Relaxed crystal structures

K2ThI6 (P-31m), relaxed in vdW-DF-cx:
{"group": "P-31m", "cell": {"a": 8.448, "c": 7.076}, "sites": [["K", "2c", "1/3", "2/3", 0], ["Th", "1a", 0, 0, 0], ["I", "6k", 0.2942, 0, 0.2552]]}

K2HfI6 (I4/m), relaxed in vdW-DF-cx:
{"group": "I4/m", "cell": {"a": 7.789, "c": 11.857}, "sites": [["K", "4d", 0, 0.5, 0.25], ["Hf", "2a", 0, 0, 0], ["I", "4e", 0, 0, 0.2408], ["I", "8h", 0.3082, 0.1921, 0]]}

Cs2HfI6 (Fm-3m), relaxed in vdW-DF-cx:
{"group": "Fm-3m", "cell": {"a": 11.514}, "sites": [["Cs", "8c", 0.25, 0.25, 0.25], ["Hf", "4a", 0, 0, 0], ["I", "24e", 0.2464, 0, 0]]}

BaPb2I6 (P-62m), relaxed in vdW-DF-cx:
{"group": "P-62m", "cell": {"a": 8.705, "c": 5.094}, "sites": [["Ba", "1b", 0, 0, 0.5], ["Pb", "2c", "1/3", "2/3", 0], ["I", "3f", 0.2633, 0, 0], ["I", "3g", 0.5913, 0, 0.5]]}

Ba2SrI6 (P-62m), relaxed in vdW-DF-cx:
{"group": "P-62m", "cell": {"a": 9.052, "c": 4.909}, "sites": [["Sr", "1b", 0, 0, 0.5], ["Ba", "2c", "1/3", "2/3", 0], ["I", "3f", 0.2509, 0, 0], ["I", "3g", 0.5938, 0, 0.5]]}

Ba2SrI6 (P-3), relaxed in vdW-DF-cx:
{"group": "P-3", "cell": {"a": 8.784, "c": 5.433}, "sites": [["Ba", "2d", "1/3", "2/3", 0.243], ["Sr", "1a", 0, 0, 0], ["I", "6g", 0.0872, 0.3773, 0.747]]}

Ba2PbI6 (P-3), relaxed in vdW-DF-cx:
{"group": "P-3", "cell": {"a": 8.676, "c": 5.497}, "sites": [["Ba", "2d", "1/3", "2/3", 0.2401], ["Pb", "1a", 0, 0, 0], ["I", "6g", 0.0893, 0.3755, 0.7469]]}

PbMg2I6 (R-3), relaxed in vdW-DF-cx:
{"group": "R-3", "cell": {"a": 7.452, "c": 20.651}, "sites": [["Pb", "3a", 0, 0, 0], ["Mg", "6c", 0, 0, 0.3339], ["I", "18f", 0.3618, 0.0015, 0.0837]]}

Ba2MgI6 (P-3), relaxed in vdW-DF-cx:
{"group": "P-3", "cell": {"a": 8.156, "c": 5.837}, "sites": [["Ba", "2d", "1/3", "2/3", 0.2383], ["Mg", "1a", 0, 0, 0], ["I", "6g", 0.1001, 0.3566, 0.753]]}

CaPb2I6 (R-3), relaxed in vdW-DF-cx:
{"group": "R-3", "cell": {"a": 7.823, "c": 20.951}, "sites": [["Ca", "3a", 0, 0, 0], ["Pb", "6c", 0, 0, 0.3328], ["I", "18f", 0.322, -0.0017, 0.0878]]}

BaPb2I6 (R-3), relaxed in vdW-DF-cx:
{"group": "R-3", "cell": {"a": 8.145, "c": 20.943}, "sites": [["Ba", "3a", 0, 0, 0], ["Pb", "6c", 0, 0, 0.3349], ["I", "18f", 0.3538, 0.0049, 0.089]]}
